Relaxed structures from a DFT study of S on Mo's site in free-standing monolayer 2H-MoS2

They can include metastable forms and reference structures, such as a clean host or a free molecule. Learned potentials proposed many of the starting structures, and made any amorphous part.

A slab (Mo35S73, charge +2), relaxed in r2SCAN+rVV10:
108
Lattice="19.0338 0 0 -9.5169 16.4837 0 0 0 19" pbc="T T F"
S 6.372 1.849 7.936
S 9.53 1.844 7.932
S 12.702 1.842 7.936
S 3.214 1.86 7.928
S -1.584 4.634 7.949
S 1.61 4.603 7.949
S 4.785 4.597 7.943
S 7.95 4.592 7.936
S 11.116 4.586 7.94
S -3.173 7.327 7.948
S 0.005 7.334 7.95
S 3.181 7.33 7.945
S 6.355 7.331 7.943
S 9.525 7.33 7.939
S 12.696 7.324 7.937
S -4.751 10.061 7.934
S -1.586 10.066 7.938
S 1.578 10.063 7.941
S 4.744 10.053 7.944
S 7.928 10.069 7.934
S 11.102 10.071 7.93
S 6.26 12.745 7.92
S -6.286 12.792 7.911
S -3.157 12.816 7.931
S -0.009 12.811 7.932
S 3.14 12.797 7.931
S 9.519 12.848 7.924
S -7.851 15.506 7.939
S 4.712 15.541 7.931
S 7.79 15.453 7.934
S -4.721 15.583 7.93
S -1.577 15.572 7.928
S 1.569 15.563 7.928
S 15.896 1.799 7.994
S -0.044 1.927 7.96
S 14.282 4.57 7.954
Mo 7.818 13.706 9.433
Mo 3.241 0.018 9.497
Mo 6.37 0.011 9.492
Mo 9.516 0.006 9.486
Mo 12.659 0.002 9.485
S 0.652 0.366 9.523
Mo 14.284 2.738 9.514
Mo -1.588 2.842 9.523
Mo 1.634 2.791 9.508
Mo 4.795 2.767 9.499
Mo 7.952 2.761 9.494
Mo 11.113 2.751 9.494
Mo -3.174 5.505 9.514
Mo 0.015 5.511 9.513
Mo 3.194 5.507 9.505
Mo 6.368 5.504 9.501
Mo 9.53 5.501 9.497
Mo 12.697 5.5 9.503
Mo -4.76 8.241 9.5
Mo -1.587 8.245 9.505
Mo 1.591 8.241 9.506
Mo 4.763 8.235 9.506
Mo 7.939 8.247 9.499
Mo 11.112 8.245 9.494
Mo -6.336 10.983 9.486
Mo -3.169 10.985 9.494
Mo -0.007 10.984 9.498
Mo 3.156 10.976 9.5
Mo 6.332 10.959 9.503
Mo 9.511 11 9.478
Mo -7.848 13.683 9.476
Mo -4.735 13.742 9.487
Mo -1.582 13.74 9.49
Mo 1.568 13.728 9.491
Mo 4.711 13.707 9.493
Mo 6.261 16.404 9.547
S 11.096 10.083 11.042
S -3.16 12.821 11.049
S 9.503 12.868 10.996
S 7.77 15.507 11.037
S -1.573 15.573 11.05
S 1.566 15.564 11.047
S 6.378 1.844 11.054
S 9.529 1.837 11.05
S 12.686 1.829 11.056
S 15.884 1.812 11.065
S -0.013 1.932 11.075
S 3.223 1.855 11.075
S -1.582 4.642 11.089
S 1.618 4.603 11.07
S 4.789 4.593 11.061
S 7.953 4.587 11.058
S 11.111 4.582 11.055
S 14.272 4.576 11.067
S -3.179 7.339 11.066
S 0.006 7.342 11.068
S 3.182 7.331 11.068
S 6.362 7.33 11.062
S 9.529 7.332 11.054
S 12.69 7.331 11.06
S -4.758 10.072 11.051
S -1.59 10.077 11.06
S 1.576 10.07 11.062
S 4.747 10.06 11.062
S 7.945 10.079 11.055
S -6.295 12.795 11.053
S -0.009 12.819 11.053
S 3.139 12.804 11.058
S 6.301 12.795 11.053
S -7.857 15.482 11.052
S 4.655 15.53 11.064
S -4.717 15.575 11.053

A slab (Mo35S73, charge +2, net moment 2 μB), relaxed in r2SCAN+rVV10:
108
Lattice="19.0338 0 0 -9.5169 16.4837 0 0 0 19" pbc="T T F"
S 6.363 1.843 7.948
S 9.52 1.841 7.937
S 12.681 1.845 7.933
S 15.866 1.843 7.947
S 4.778 4.588 7.948
S 7.945 4.586 7.941
S 11.108 4.587 7.942
S 14.274 4.59 7.947
S 0.003 7.333 7.95
S 3.177 7.325 7.941
S 6.354 7.323 7.937
S 9.527 7.325 7.942
S 12.693 7.328 7.946
S 4.745 10.05 7.926
S -4.752 10.066 7.95
S -1.589 10.071 7.945
S 1.576 10.065 7.935
S 7.939 10.058 7.933
S 11.112 10.065 7.947
S -0.012 12.815 7.935
S 3.141 12.802 7.92
S 6.284 12.762 7.888
S 9.53 12.817 7.947
S 4.678 15.543 7.889
S -1.584 15.571 7.941
S 1.56 15.567 7.926
S 3.204 1.85 7.959
S -0.039 1.901 8.007
S -1.587 4.632 7.951
S 1.605 4.597 7.955
S -3.175 7.335 7.95
S -6.299 12.793 7.951
S -3.165 12.819 7.95
S -7.889 15.498 8.007
S 7.801 15.492 7.951
S -4.732 15.574 7.955
Mo 3.246 0.008 9.534
Mo 6.366 0.009 9.508
Mo 9.514 0.006 9.494
Mo 12.66 0 9.479
Mo -1.604 2.834 9.522
Mo 1.63 2.806 9.534
Mo 4.793 2.766 9.515
Mo 7.946 2.758 9.501
Mo 11.103 2.752 9.496
Mo 14.271 2.751 9.497
Mo -3.179 5.513 9.512
Mo 0.013 5.512 9.516
Mo 3.191 5.508 9.508
Mo 6.362 5.502 9.501
Mo 9.525 5.499 9.501
Mo 12.691 5.5 9.505
Mo -4.758 8.241 9.509
Mo -1.586 8.247 9.508
Mo 1.592 8.244 9.501
Mo 4.763 8.235 9.494
Mo 7.936 8.238 9.496
Mo 11.109 8.239 9.505
Mo -6.332 10.974 9.512
Mo -3.168 10.986 9.508
Mo -0.002 10.987 9.498
Mo 3.163 10.977 9.486
Mo 6.331 10.962 9.479
Mo 9.518 10.982 9.496
Mo -7.866 13.675 9.522
Mo -4.737 13.738 9.516
Mo -1.581 13.739 9.501
Mo 1.572 13.733 9.486
Mo 4.728 13.718 9.47
Mo 7.844 13.651 9.453
Mo 6.229 16.449 9.454
S 0.687 0.394 9.62
S 7.921 15.561 10.797
S 12.682 1.83 11.048
S 15.856 1.807 11.036
S 4.751 10.064 11.047
S 7.926 10.067 11.048
S 3.155 12.81 11.039
S 6.294 12.787 11.042
S 9.493 12.826 11.037
S 4.704 15.54 11.042
S 1.575 15.565 11.047
S 6.377 1.845 11.067
S 9.526 1.836 11.057
S 3.228 1.863 11.099
S -0.023 1.959 11.112
S -1.592 4.639 11.085
S 1.616 4.622 11.083
S 4.786 4.599 11.067
S 7.946 4.587 11.061
S 11.106 4.58 11.059
S 14.268 4.578 11.063
S -3.175 7.338 11.07
S 0.008 7.345 11.067
S 3.184 7.338 11.062
S 6.354 7.33 11.057
S 9.52 7.327 11.059
S 12.689 7.325 11.067
S -4.749 10.064 11.07
S -1.58 10.076 11.064
S 1.587 10.075 11.055
S 11.099 10.066 11.063
S -6.295 12.784 11.085
S -3.152 12.817 11.067
S 0.002 12.819 11.055
S -7.831 15.484 11.111
S -4.705 15.571 11.083
S -1.569 15.571 11.062

A slab (Mo35S73), relaxed in r2SCAN+rVV10:
108
Lattice="19.0338 0 0 -9.5169 16.4837 0 0 0 19" pbc="T T F"
S 3.197 1.845 7.94
S 6.362 1.84 7.943
S 9.526 1.835 7.943
S 12.691 1.83 7.944
S -0.028 1.933 7.949
S -1.593 4.63 7.941
S 1.601 4.617 7.936
S 4.775 4.589 7.944
S 7.942 4.585 7.943
S 11.109 4.581 7.943
S 14.278 4.579 7.946
S -3.175 7.339 7.939
S 0.002 7.342 7.941
S 3.177 7.334 7.942
S 6.352 7.331 7.944
S 9.523 7.329 7.943
S 12.691 7.326 7.943
S -4.748 10.064 7.939
S -1.586 10.073 7.941
S 1.579 10.072 7.94
S 4.745 10.063 7.939
S 7.93 10.075 7.944
S 11.105 10.075 7.946
S -6.303 12.788 7.94
S -3.157 12.814 7.941
S -0.005 12.814 7.94
S 3.147 12.806 7.938
S 6.3 12.786 7.941
S -7.858 15.493 7.949
S 4.707 15.546 7.941
S -4.717 15.561 7.936
S -1.577 15.567 7.941
S 1.571 15.56 7.939
S 15.871 1.812 7.958
S 9.505 12.837 7.957
S 7.837 15.513 7.963
Mo 6.364 0.003 9.5
Mo 9.516 0 9.499
S 0.676 0.388 9.502
Mo 14.28 2.741 9.499
Mo -1.612 2.814 9.5
Mo 1.603 2.818 9.5
Mo 4.782 2.76 9.5
Mo 7.944 2.753 9.5
Mo 11.109 2.75 9.499
Mo -3.178 5.521 9.5
Mo 0.009 5.521 9.5
Mo 3.185 5.509 9.5
Mo 6.357 5.502 9.5
Mo 9.525 5.499 9.499
Mo 12.693 5.496 9.5
Mo -4.755 8.243 9.5
Mo -1.587 8.248 9.5
Mo 1.587 8.248 9.5
Mo 4.758 8.24 9.5
Mo 7.937 8.245 9.499
Mo 11.107 8.243 9.5
Mo -6.324 10.97 9.5
Mo -3.167 10.984 9.5
Mo -0.004 10.986 9.5
Mo 3.158 10.98 9.499
Mo 6.323 10.966 9.499
Mo 9.514 10.995 9.499
Mo -7.886 13.679 9.5
Mo -4.73 13.73 9.5
Mo -1.58 13.734 9.5
Mo 1.572 13.728 9.499
Mo 4.719 13.713 9.499
Mo 7.867 13.729 9.498
Mo 6.307 16.431 9.498
Mo -6.275 16.462 9.5
Mo 3.142 16.476 9.499
S 15.87 1.811 11.041
S 9.504 12.837 11.041
S 7.839 15.514 11.032
S 3.198 1.846 11.06
S 6.362 1.84 11.056
S 9.526 1.835 11.055
S 12.691 1.829 11.055
S -0.028 1.933 11.052
S -1.593 4.63 11.059
S 1.601 4.618 11.064
S 4.775 4.589 11.056
S 7.943 4.585 11.056
S 11.109 4.581 11.056
S 14.278 4.579 11.053
S -3.175 7.339 11.06
S 0.002 7.343 11.059
S 3.177 7.334 11.058
S 6.352 7.331 11.056
S 9.523 7.329 11.056
S 12.691 7.326 11.056
S -4.748 10.063 11.06
S -1.586 10.073 11.058
S 1.579 10.072 11.059
S 4.745 10.063 11.059
S 7.93 10.075 11.055
S 11.105 10.075 11.053
S -6.303 12.788 11.059
S -3.157 12.814 11.059
S -0.004 12.815 11.059
S 3.148 12.806 11.06
S 6.3 12.786 11.056
S -7.858 15.492 11.051
S 4.707 15.546 11.056
S -4.717 15.561 11.064
S -1.576 15.567 11.058
S 1.571 15.56 11.059

A slab (Mo35S73, net moment 2 μB), relaxed in r2SCAN+rVV10:
108
Lattice="19.0338 0 0 -9.5169 16.4837 0 0 0 19" pbc="T T F"
S 3.2 1.847 7.935
S 6.363 1.841 7.943
S 9.527 1.836 7.942
S 12.696 1.83 7.942
S -0.015 1.913 7.923
S -1.582 4.624 7.929
S 1.602 4.603 7.944
S 4.777 4.59 7.943
S 7.945 4.587 7.942
S 11.114 4.582 7.943
S 14.284 4.574 7.945
S -3.173 7.333 7.942
S 0.003 7.338 7.941
S 3.176 7.33 7.941
S 6.354 7.332 7.943
S 9.526 7.332 7.943
S 12.694 7.328 7.942
S -4.752 10.068 7.942
S -1.589 10.071 7.94
S 1.576 10.068 7.94
S 4.744 10.06 7.939
S 7.933 10.078 7.942
S 11.104 10.081 7.945
S -6.303 12.8 7.927
S -3.16 12.816 7.941
S -0.009 12.814 7.939
S 3.142 12.802 7.936
S 6.294 12.785 7.94
S -7.869 15.513 7.924
S 4.704 15.541 7.94
S 7.8 15.491 7.92
S -4.729 15.569 7.943
S -1.58 15.568 7.94
S 1.569 15.561 7.939
S 15.883 1.802 7.964
S 9.502 12.853 7.964
Mo 3.226 0 9.501
Mo 6.363 0.006 9.5
Mo 9.514 0.001 9.498
S 0.629 0.362 9.507
Mo 11.112 2.75 9.498
Mo 14.283 2.739 9.499
Mo -1.593 2.829 9.501
Mo 1.613 2.792 9.501
Mo 4.783 2.761 9.5
Mo 7.946 2.756 9.499
Mo -3.169 5.509 9.5
Mo 0.009 5.514 9.501
Mo 3.188 5.506 9.5
Mo 6.36 5.502 9.499
Mo 9.528 5.5 9.498
Mo 12.698 5.497 9.499
Mo -4.755 8.243 9.5
Mo -1.587 8.246 9.5
Mo 1.587 8.244 9.5
Mo 4.759 8.238 9.499
Mo 7.938 8.247 9.498
Mo 11.11 8.247 9.499
Mo -6.33 10.984 9.5
Mo -3.169 10.986 9.499
Mo -0.007 10.984 9.499
Mo 3.156 10.977 9.498
Mo 6.324 10.965 9.498
Mo 9.514 10.999 9.499
Mo -7.862 13.687 9.5
Mo -4.736 13.734 9.5
Mo -1.584 13.735 9.499
Mo 1.568 13.727 9.498
Mo 4.713 13.709 9.498
Mo 7.85 13.724 9.498
Mo 6.295 16.419 9.498
Mo 3.143 16.477 9.498
S 15.882 1.801 11.034
S 9.501 12.852 11.034
S 3.202 1.848 11.067
S 6.365 1.841 11.056
S 9.528 1.836 11.054
S 12.695 1.83 11.055
S -0.015 1.912 11.08
S -1.583 4.624 11.073
S 1.603 4.604 11.058
S 4.778 4.59 11.057
S 7.946 4.587 11.056
S 11.113 4.582 11.054
S 14.282 4.574 11.053
S -3.174 7.334 11.058
S 0.003 7.339 11.059
S 3.177 7.331 11.058
S 6.354 7.332 11.055
S 9.525 7.332 11.054
S 12.693 7.328 11.056
S -4.752 10.068 11.057
S -1.588 10.072 11.058
S 1.577 10.069 11.058
S 4.744 10.061 11.057
S 7.933 10.078 11.055
S 11.103 10.081 11.053
S -6.302 12.8 11.073
S -3.159 12.816 11.058
S -0.008 12.814 11.057
S 3.142 12.803 11.06
S 6.294 12.785 11.055
S -7.869 15.513 11.078
S 4.704 15.541 11.055
S 7.799 15.491 11.077
S -4.728 15.569 11.058
S -1.579 15.568 11.057
S 1.569 15.561 11.057

A slab (Mo35S73, charge +1, net moment 1 μB), relaxed in r2SCAN+rVV10:
108
Lattice="19.0338 0 0 -9.5169 16.4837 0 0 0 19" pbc="T T F"
S 6.369 1.844 7.941
S 9.529 1.838 7.941
S 12.694 1.832 7.94
S -0.025 1.93 7.944
S 3.209 1.853 7.931
S -1.587 4.635 7.934
S 1.608 4.608 7.939
S 4.782 4.593 7.942
S 7.948 4.587 7.94
S 11.112 4.583 7.941
S 14.279 4.575 7.943
S -3.176 7.336 7.94
S 0.004 7.339 7.94
S 3.179 7.331 7.939
S 6.356 7.332 7.941
S 9.526 7.33 7.941
S 12.692 7.326 7.94
S -4.752 10.065 7.94
S -1.588 10.072 7.939
S 1.577 10.068 7.939
S 4.744 10.058 7.938
S 7.933 10.075 7.939
S 11.102 10.076 7.943
S -6.298 12.792 7.933
S -3.16 12.818 7.94
S -0.009 12.815 7.938
S 3.141 12.802 7.935
S 6.289 12.776 7.935
S -7.862 15.498 7.948
S 4.693 15.54 7.935
S 7.798 15.49 7.938
S -4.722 15.572 7.938
S -1.578 15.57 7.939
S 1.567 15.562 7.938
S 15.885 1.809 7.961
S 9.509 12.847 7.96
Mo 3.239 0.005 9.5
Mo 6.365 0.008 9.499
Mo 9.514 0.003 9.498
S 0.649 0.37 9.507
Mo 14.283 2.738 9.498
Mo -1.594 2.831 9.499
Mo 1.624 2.801 9.5
Mo 4.789 2.764 9.499
Mo 7.949 2.758 9.499
Mo 11.113 2.751 9.498
Mo -3.176 5.512 9.499
Mo 0.012 5.515 9.5
Mo 3.191 5.508 9.499
Mo 6.363 5.504 9.499
Mo 9.529 5.5 9.498
Mo 12.696 5.497 9.498
Mo -4.758 8.242 9.499
Mo -1.587 8.246 9.499
Mo 1.589 8.244 9.499
Mo 4.76 8.237 9.498
Mo 7.939 8.246 9.498
Mo 11.109 8.244 9.498
Mo -6.331 10.977 9.499
Mo -3.17 10.986 9.499
Mo -0.007 10.985 9.498
Mo 3.157 10.977 9.497
Mo 6.326 10.961 9.497
Mo 9.513 10.997 9.498
Mo -7.865 13.683 9.499
Mo -4.736 13.737 9.499
Mo -1.583 13.738 9.499
Mo 1.568 13.728 9.497
Mo 4.712 13.709 9.496
Mo 7.841 13.722 9.496
Mo 6.289 16.41 9.495
Mo 3.14 16.481 9.497
S 15.884 1.807 11.034
S 9.507 12.847 11.035
S 7.802 15.491 11.049
S 6.37 1.844 11.057
S 9.529 1.837 11.055
S 12.694 1.831 11.056
S -0.025 1.931 11.058
S 3.21 1.854 11.069
S -1.587 4.634 11.066
S 1.609 4.609 11.061
S 4.782 4.593 11.057
S 7.948 4.588 11.057
S 11.112 4.582 11.055
S 14.278 4.574 11.054
S -3.176 7.336 11.058
S 0.004 7.34 11.058
S 3.179 7.332 11.059
S 6.357 7.332 11.055
S 9.526 7.33 11.055
S 12.692 7.326 11.057
S -4.752 10.065 11.058
S -1.588 10.072 11.058
S 1.578 10.069 11.058
S 4.744 10.059 11.057
S 7.933 10.075 11.055
S 11.101 10.076 11.053
S -6.298 12.792 11.066
S -3.159 12.817 11.057
S -0.008 12.815 11.057
S 3.142 12.802 11.059
S 6.289 12.777 11.057
S -7.861 15.499 11.055
S 4.695 15.54 11.057
S -4.721 15.572 11.061
S -1.577 15.57 11.058
S 1.568 15.562 11.057

A slab (Mo35S73, charge +1, net moment 3 μB), relaxed in r2SCAN+rVV10:
108
Lattice="19.0338 0 0 -9.5169 16.4837 0 0 0 19" pbc="T T F"
S 3.205 1.849 7.932
S 6.365 1.84 7.94
S 9.523 1.836 7.941
S 12.683 1.835 7.943
S -0.023 1.927 7.92
S -1.587 4.625 7.931
S 1.604 4.607 7.939
S 4.777 4.59 7.938
S 7.944 4.585 7.94
S 11.109 4.583 7.943
S 14.274 4.585 7.943
S -3.174 7.336 7.942
S 0.003 7.339 7.94
S 3.177 7.332 7.938
S 6.352 7.326 7.939
S 9.524 7.327 7.942
S 12.693 7.328 7.942
S -4.751 10.068 7.943
S -1.586 10.074 7.942
S 1.58 10.072 7.94
S 4.748 10.06 7.938
S 7.931 10.064 7.942
S 11.108 10.068 7.944
S -6.305 12.796 7.932
S -3.16 12.817 7.943
S -0.005 12.817 7.941
S 3.149 12.808 7.94
S 6.293 12.782 7.918
S -7.859 15.498 7.925
S 4.701 15.542 7.919
S -4.723 15.568 7.94
S -1.577 15.569 7.941
S 1.57 15.565 7.94
S 15.857 1.826 7.955
S 9.51 12.817 7.954
S 7.865 15.529 8.046
Mo 3.235 0 9.5
Mo 6.365 0.007 9.5
Mo 9.515 0.004 9.5
S 0.668 0.382 9.515
Mo -1.607 2.824 9.499
Mo 1.617 2.798 9.497
Mo 4.785 2.762 9.497
Mo 7.943 2.755 9.498
Mo 11.103 2.751 9.499
Mo 14.269 2.753 9.499
Mo -3.174 5.511 9.501
Mo 0.01 5.514 9.498
Mo 3.189 5.508 9.497
Mo 6.358 5.5 9.497
Mo 9.525 5.498 9.499
Mo 12.692 5.499 9.501
Mo -4.756 8.243 9.502
Mo -1.585 8.247 9.5
Mo 1.59 8.245 9.498
Mo 4.761 8.237 9.497
Mo 7.934 8.238 9.498
Mo 11.109 8.24 9.5
Mo -6.332 10.979 9.502
Mo -3.168 10.987 9.502
Mo -0.002 10.988 9.5
Mo 3.163 10.978 9.498
Mo 6.328 10.968 9.497
Mo 9.518 10.978 9.499
Mo 7.851 13.65 9.495
Mo -7.875 13.676 9.5
Mo -4.738 13.735 9.501
Mo -1.581 13.737 9.501
Mo 1.572 13.734 9.499
Mo 4.731 13.72 9.497
Mo 3.148 16.479 9.499
Mo 6.231 16.457 9.495
S 7.871 15.531 10.938
S 15.858 1.823 11.041
S 9.506 12.819 11.042
S 6.364 1.842 11.057
S 9.522 1.837 11.057
S 12.683 1.834 11.055
S -0.019 1.927 11.082
S 3.206 1.852 11.065
S -1.585 4.624 11.068
S 1.606 4.607 11.057
S 4.777 4.59 11.056
S 7.942 4.585 11.056
S 11.107 4.582 11.056
S 14.274 4.584 11.057
S -3.172 7.335 11.059
S 0.005 7.339 11.058
S 3.178 7.331 11.057
S 6.351 7.326 11.056
S 9.522 7.326 11.056
S 12.692 7.327 11.059
S -4.751 10.067 11.06
S -1.584 10.074 11.059
S 1.582 10.071 11.058
S 4.749 10.06 11.057
S 7.929 10.064 11.054
S 11.106 10.068 11.057
S -6.306 12.798 11.071
S -3.159 12.818 11.06
S -0.004 12.817 11.059
S 3.151 12.807 11.056
S 6.294 12.784 11.074
S -7.858 15.504 11.08
S 4.704 15.542 11.075
S -4.722 15.57 11.06
S -1.577 15.57 11.059
S 1.571 15.565 11.059

A slab (Mo35S73, charge +1, net moment 1 μB), relaxed in HSE06:
108
Lattice="18.902 0 0 -9.451 16.3696 0 0 0 19" pbc="T T F"
S 3.189 1.841 7.938
S 6.326 1.831 7.95
S 12.605 1.819 7.949
S -1.576 4.605 7.941
S 1.598 4.577 7.946
S 4.749 4.562 7.95
S 7.893 4.556 7.949
S -3.154 7.286 7.949
S 0.004 7.289 7.949
S 3.156 7.281 7.948
S 6.312 7.281 7.95
S 12.604 7.276 7.95
S -4.718 9.995 7.949
S -1.578 10.002 7.948
S 1.565 9.999 7.948
S 4.71 9.988 7.947
S 7.877 10.005 7.949
S -6.253 12.703 7.94
S -3.137 12.729 7.949
S -0.009 12.726 7.948
S 3.117 12.712 7.944
S 6.242 12.687 7.945
S 4.657 15.43 7.945
S -4.688 15.464 7.946
S -1.567 15.462 7.948
S 1.555 15.454 7.948
S 9.463 1.825 7.95
S 15.775 1.797 7.972
S -0.023 1.914 7.96
S 14.18 4.544 7.953
S 11.035 4.551 7.95
S 9.46 7.28 7.95
S 11.025 10.006 7.953
S 9.443 12.759 7.971
S -7.808 15.395 7.963
S 7.74 15.381 7.952
Mo 3.219 0.008 9.5
Mo 6.322 0.008 9.5
Mo 9.448 0.003 9.499
S 0.647 0.368 9.505
Mo 4.757 2.746 9.5
Mo 7.894 2.738 9.499
Mo 11.036 2.732 9.499
Mo 14.183 2.719 9.499
Mo -1.58 2.816 9.5
Mo 1.616 2.782 9.5
Mo -3.153 5.476 9.5
Mo 0.012 5.477 9.5
Mo 3.168 5.47 9.5
Mo 6.319 5.466 9.499
Mo 9.463 5.462 9.499
Mo 12.608 5.459 9.499
Mo -4.725 8.185 9.5
Mo -1.576 8.189 9.5
Mo 1.578 8.187 9.499
Mo 4.727 8.18 9.499
Mo 7.884 8.189 9.499
Mo 11.032 8.187 9.499
Mo -6.286 10.902 9.5
Mo -3.148 10.91 9.5
Mo -0.007 10.909 9.499
Mo 3.134 10.901 9.499
Mo 6.281 10.885 9.499
Mo 9.446 10.92 9.499
Mo -7.806 13.589 9.5
Mo -4.703 13.642 9.5
Mo -1.572 13.642 9.5
Mo 1.556 13.632 9.499
Mo 4.676 13.612 9.498
Mo 7.783 13.621 9.498
Mo 6.239 16.295 9.498
Mo 3.117 16.366 9.499
S 6.326 1.832 11.049
S 9.463 1.825 11.048
S 12.605 1.818 11.049
S 15.775 1.796 11.026
S -0.022 1.914 11.042
S 14.179 4.543 11.046
S 4.749 4.562 11.049
S 7.893 4.556 11.049
S 11.035 4.551 11.048
S 6.312 7.281 11.048
S 9.459 7.28 11.048
S 12.604 7.276 11.05
S 7.877 10.005 11.049
S 11.025 10.006 11.046
S 9.442 12.759 11.027
S -7.808 15.396 11.038
S 7.742 15.382 11.041
S 3.191 1.842 11.062
S -1.576 4.605 11.059
S 1.598 4.578 11.054
S -3.154 7.286 11.051
S 0.004 7.289 11.051
S 3.157 7.282 11.051
S -4.718 9.995 11.051
S -1.577 10.003 11.051
S 1.566 9.999 11.051
S 4.71 9.989 11.05
S -6.253 12.703 11.06
S -3.137 12.729 11.05
S -0.008 12.726 11.051
S 3.118 12.713 11.053
S 6.242 12.687 11.052
S 4.658 15.43 11.052
S -4.687 15.464 11.054
S -1.566 15.462 11.051
S 1.556 15.454 11.05

A slab (Mo35S73, charge +1, net moment 3 μB), relaxed in HSE06:
108
Lattice="18.902 0 0 -9.451 16.3696 0 0 0 19" pbc="T T F"
S 3.186 1.839 7.941
S 9.456 1.824 7.95
S -0.013 1.912 7.934
S -1.574 4.59 7.941
S 1.595 4.576 7.95
S 3.155 7.281 7.949
S 1.569 10 7.949
S 4.713 9.989 7.948
S -6.263 12.71 7.941
S -0.006 12.727 7.949
S 3.127 12.718 7.95
S 6.248 12.692 7.929
S -7.802 15.402 7.937
S 4.666 15.433 7.929
S -4.689 15.463 7.95
S -1.567 15.461 7.949
S 1.557 15.456 7.948
S 6.321 1.829 7.951
S 12.594 1.821 7.952
S 15.747 1.813 7.966
S 4.744 4.559 7.951
S 7.888 4.554 7.95
S 11.031 4.551 7.952
S 14.176 4.554 7.952
S -3.151 7.284 7.951
S 0.004 7.287 7.95
S 6.308 7.276 7.95
S 9.457 7.276 7.952
S 12.605 7.277 7.951
S -4.719 9.998 7.951
S -1.575 10.003 7.95
S 7.874 9.994 7.953
S 11.031 9.999 7.952
S -3.139 12.729 7.951
S 9.443 12.729 7.967
S 7.819 15.426 8.071
Mo 3.216 0.005 9.502
Mo 6.322 0.007 9.501
Mo 9.448 0.004 9.5
S 0.669 0.383 9.515
Mo 4.753 2.744 9.501
Mo 7.888 2.736 9.5
Mo 11.026 2.732 9.5
Mo 14.168 2.735 9.5
Mo -1.593 2.803 9.501
Mo 1.612 2.781 9.502
Mo -3.152 5.472 9.502
Mo 0.011 5.474 9.501
Mo 3.167 5.471 9.501
Mo 6.314 5.463 9.5
Mo 9.459 5.46 9.5
Mo 12.604 5.461 9.501
Mo -4.723 8.186 9.502
Mo -1.575 8.189 9.501
Mo 1.578 8.188 9.501
Mo 4.728 8.18 9.5
Mo 7.879 8.181 9.5
Mo 11.032 8.184 9.501
Mo -6.288 10.904 9.502
Mo -3.146 10.911 9.501
Mo -0.003 10.911 9.5
Mo 3.14 10.901 9.5
Mo 6.281 10.892 9.5
Mo 9.452 10.901 9.501
Mo -7.819 13.586 9.502
Mo -4.705 13.642 9.502
Mo -1.571 13.642 9.501
Mo 1.56 13.638 9.5
Mo 4.697 13.624 9.499
Mo 7.792 13.551 9.499
Mo 6.181 16.343 9.499
Mo 3.123 16.363 9.499
S 7.819 15.427 10.925
S 12.593 1.821 11.047
S 15.746 1.811 11.034
S 11.03 4.551 11.049
S 9.457 7.276 11.049
S 7.874 9.995 11.048
S 3.127 12.718 11.049
S 9.441 12.729 11.034
S 3.188 1.841 11.062
S 6.322 1.829 11.051
S 9.456 1.824 11.05
S -0.011 1.91 11.071
S -1.574 4.59 11.063
S 1.596 4.577 11.053
S 4.745 4.56 11.051
S 7.888 4.554 11.051
S 14.175 4.553 11.05
S -3.151 7.284 11.052
S 0.004 7.287 11.052
S 3.156 7.282 11.052
S 6.308 7.276 11.051
S 12.604 7.276 11.051
S -4.718 9.998 11.052
S -1.575 10.004 11.052
S 1.569 10.001 11.052
S 4.713 9.989 11.052
S 11.03 9.998 11.05
S -6.263 12.711 11.064
S -3.138 12.729 11.052
S -0.005 12.728 11.052
S 6.247 12.693 11.069
S -7.803 15.406 11.069
S 4.666 15.433 11.069
S -4.688 15.463 11.054
S -1.566 15.461 11.052
S 1.557 15.456 11.051
